Relaxed surfaces of InAgP4S6 (P3)

Miller indices refer to the conventional cell with roughly a = 6.2 Å, c = 18.3 Å. A slab's termination, or an adsorbate's site, needn't be the most stable one. Unless it was free, the lattice is the bulk crystal's, which may come from another functional.

A (0001) slab (2 Ag, 2 In, 8 P and 12 S atoms), relaxed in r2SCAN with the first 4 atoms held:
24
Lattice="6.2066 0 0 -3.1033 5.3751 0 0 0 29.8774" pbc="T T F"
P 3.737 0.697 14.232
P 1.839 1.79 14.232
P 3.734 2.888 14.232
P 3.103 1.792 16.023
S 4.153 0.148 7.2
S 1.155 1.705 7.2
S 4.002 3.523 7.2
P 3.103 1.792 7.768
In 0 0 8.887
Ag 0 3.583 8.892
P 3.103 1.792 10.012
S 2.051 0.149 10.578
S 5.052 1.702 10.578
S 2.206 3.525 10.578
S 0.883 1.845 19.299
S -1.947 3.687 19.299
S 1.063 5.217 19.299
P 0 3.583 19.869
Ag 3.103 1.792 20.941
In 0 0 21.005
P 0 3.583 22.111
S -0.909 1.857 22.677
S 1.95 3.66 22.677
S -1.041 5.234 22.677

A (0001) slab (2 Ag, 2 In, 8 P and 12 S atoms), relaxed in r2SCAN with the first 10 atoms held:
24
Lattice="6.2066 0 0 -3.1033 5.3751 0 0 0 29.6328" pbc="T T F"
S 0.883 1.845 12.266
S -1.947 3.687 12.266
S 1.063 5.217 12.266
P 0 3.583 12.836
Ag 3.103 1.792 13.909
In 0 0 13.972
P 0 3.583 15.079
S -0.909 1.857 15.645
S 1.95 3.66 15.645
S -1.041 5.234 15.645
P 3.736 0.696 7.208
P 1.838 1.791 7.208
P 3.735 2.888 7.208
P 3.103 1.792 8.996
S 4.155 0.149 19.055
S 1.155 1.702 19.055
S 4 3.524 19.055
P 3.103 1.792 19.623
In 0 0 20.744
Ag 0 3.583 20.746
P 3.103 1.792 21.865
S 2.051 0.15 22.433
S 5.051 1.701 22.433
S 2.208 3.524 22.433
